Relaxed surfaces of DyNiZn (P-62m)

Miller indices refer to the conventional cell with roughly a = 6.9 Å, c = 3.7 Å. A slab's termination, or an adsorbate's site, needn't be the most stable one. Unless it was free, the lattice is the bulk crystal's, which may come from another functional.

A (11-21) slab (9 Dy, 9 Ni and 9 Zn atoms), relaxed in RPBE with the first 9 atoms held:
27
Lattice="8.0684 0 0 -1.3368 7.9569 0 0 0 21.8736" pbc="T T F"
Ni 2.697 0.009 10.269
Ni -0.438 2.662 10.269
Dy 5.45 0.804 10.506
Dy -0.11 5.508 10.506
Zn 5.258 3.895 10.902
Zn 2.97 5.831 10.902
Dy 2.315 2.736 11.095
Zn 0.325 0.384 11.604
Ni 5.395 6.377 11.569
Ni 5.763 0.564 7.888
Ni -0.399 5.777 7.888
Dy 6.106 3.398 8.006
Dy 2.339 6.584 8.006
Zn 3.488 1.777 8.334
Zn 1.174 3.734 8.334
Dy 0.498 0.588 8.593
Zn 5.264 6.223 8.923
Ni 3.573 4.224 9.002
Ni 4.511 2.166 12.928
Ni 1.388 4.807 12.928
Dy 7.256 2.94 13.047
Dy 1.697 7.643 13.047
Zn 6.174 0.064 13.458
Zn -0.959 6.099 13.458
Dy 4.104 4.851 13.551
Ni 0.54 0.638 14.027
Zn 2.143 2.533 14.072

A (11-21) slab (9 Dy, 9 Ni and 9 Zn atoms), relaxed in RPBE with the first 15 atoms held:
27
Lattice="8.0684 0 0 -1.3368 7.9569 0 0 0 21.8736" pbc="T T F"
Ni 5.763 0.564 6.638
Ni -0.399 5.777 6.638
Dy 6.106 3.398 6.756
Dy 2.339 6.584 6.756
Zn 3.488 1.777 7.084
Zn 1.174 3.734 7.084
Dy 0.498 0.588 7.343
Zn 5.264 6.223 7.673
Ni 3.573 4.224 7.752
Ni 2.697 0.009 9.019
Ni -0.438 2.662 9.019
Dy 5.45 0.804 9.256
Dy -0.11 5.508 9.256
Zn 5.258 3.895 9.652
Zn 2.97 5.831 9.652
Dy 2.341 2.767 9.835
Zn 0.347 0.41 10.296
Ni 5.354 6.329 10.41
Ni 4.509 2.158 11.682
Ni 1.382 4.804 11.682
Dy 7.252 2.941 11.788
Dy 1.698 7.639 11.788
Zn 6.17 0.072 12.215
Zn -0.951 6.096 12.215
Dy 4.087 4.831 12.329
Ni 0.536 0.634 12.736
Zn 2.132 2.52 12.809

A (11-21) slab with C added as an adsorbate (1 C, 9 Dy, 9 Ni and 9 Zn atoms), relaxed in RPBE with the first 14 atoms held:
28
Lattice="8.0684 0 0 -1.3368 7.9569 0 0 0 21.8736" pbc="T T F"
Ni 0.54 0.638 6.596
Zn 2.143 2.533 6.552
Dy 4.104 4.851 7.073
Zn 6.174 0.064 7.166
Zn -0.959 6.099 7.166
Dy 7.256 2.94 7.576
Dy 1.697 7.643 7.576
Ni 4.511 2.166 7.695
Ni 1.388 4.807 7.695
Zn 0.325 0.384 9.019
Ni 5.395 6.377 9.054
Dy 2.315 2.736 9.528
Zn 5.258 3.895 9.722
Zn 2.97 5.831 9.722
Dy 5.448 0.848 10.123
Dy -0.121 5.513 10.197
Ni 7.597 2.643 10.323
Ni 1.394 7.921 10.375
Zn 4.99 6.184 11.522
Ni 3.592 4.112 11.613
Dy 0.478 0.622 11.967
Zn 3.542 1.703 12.312
Zn 1.253 3.556 12.302
Dy 6.224 3.472 12.681
C 0.097 5.15 12.727
Dy 2.135 6.448 12.716
Ni 5.863 0.387 12.77
Ni 6.78 6.246 13.108

A (11-21) slab with C added as an adsorbate (1 C, 9 Dy, 9 Ni and 9 Zn atoms), relaxed in RPBE with the first 15 atoms held:
28
Lattice="8.0684 0 0 -1.3368 7.9569 0 0 0 21.8736" pbc="T T F"
Ni 5.763 0.564 6.638
Ni -0.399 5.777 6.638
Dy 6.106 3.398 6.756
Dy 2.339 6.584 6.756
Zn 3.488 1.777 7.084
Zn 1.174 3.734 7.084
Dy 0.498 0.588 7.343
Zn 5.264 6.223 7.673
Ni 3.573 4.224 7.752
Ni 2.697 0.009 9.019
Ni -0.438 2.662 9.019
Dy 5.45 0.804 9.256
Dy -0.11 5.508 9.256
Zn 5.258 3.895 9.652
Zn 2.97 5.831 9.652
Dy 2.359 2.788 9.765
Zn 0.405 0.479 10.154
Ni 5.5 6.501 10.585
Ni 4.376 2.103 11.662
Ni 1.349 4.664 11.662
Dy 7.17 2.732 11.765
Dy 1.506 7.524 11.765
Ni 0.108 0.127 12.48
Dy 4.042 4.777 12.455
C 5.611 6.632 12.492
Zn 5.635 0.226 12.597
Zn -0.71 5.594 12.597
Zn 1.921 2.271 12.702

A (11-21) slab with C added as an adsorbate (1 C, 9 Dy, 9 Ni and 9 Zn atoms), relaxed in RPBE with the first 14 atoms held:
28
Lattice="8.0684 0 0 -1.3368 7.9569 0 0 0 21.8736" pbc="T T F"
Ni 0.54 0.638 6.596
Zn 2.143 2.533 6.552
Dy 4.104 4.851 7.073
Zn 6.174 0.064 7.166
Zn -0.959 6.099 7.166
Dy 7.256 2.94 7.576
Dy 1.697 7.643 7.576
Ni 4.511 2.166 7.695
Ni 1.388 4.807 7.695
Zn 0.325 0.384 9.019
Ni 5.395 6.377 9.054
Dy 2.315 2.736 9.528
Zn 5.258 3.895 9.722
Zn 2.97 5.831 9.722
Dy 5.462 0.827 10.111
Dy -0.09 5.524 10.111
Ni 7.572 2.685 10.376
Ni 1.394 7.912 10.376
Zn 5.129 6.062 11.481
Ni 3.466 4.097 11.647
Dy 0.583 0.69 12.003
Zn 3.62 1.653 12.313
Zn 1.03 3.844 12.313
Dy 6.055 3.407 12.671
Dy 2.357 6.536 12.671
Ni 5.958 0.285 12.881
Ni -0.706 5.923 12.881
C 5.919 6.997 13.199

A (11-21) slab (9 Dy, 9 Ni and 9 Zn atoms), relaxed in RPBE with the first 14 atoms held:
27
Lattice="8.0684 0 0 -1.3368 7.9569 0 0 0 21.8736" pbc="T T F"
Ni 0.54 0.638 6.596
Zn 2.143 2.533 6.552
Dy 4.104 4.851 7.073
Zn 6.174 0.064 7.166
Zn -0.959 6.099 7.166
Dy 7.256 2.94 7.576
Dy 1.697 7.643 7.576
Ni 4.511 2.166 7.695
Ni 1.388 4.807 7.695
Zn 0.325 0.384 9.019
Ni 5.395 6.377 9.054
Dy 2.315 2.736 9.528
Zn 5.258 3.895 9.722
Zn 2.97 5.831 9.722
Dy 5.449 0.817 10.089
Dy -0.097 5.511 10.091
Ni 7.595 2.64 10.402
Ni 1.344 7.93 10.402
Ni 3.552 4.203 11.617
Zn 5.251 6.212 11.688
Dy 0.483 0.575 12.05
Zn 3.476 1.751 12.287
Zn 1.147 3.72 12.287
Dy 6.077 3.392 12.628
Dy 2.333 6.559 12.628
Ni 5.747 0.556 12.713
Ni -0.41 5.764 12.712
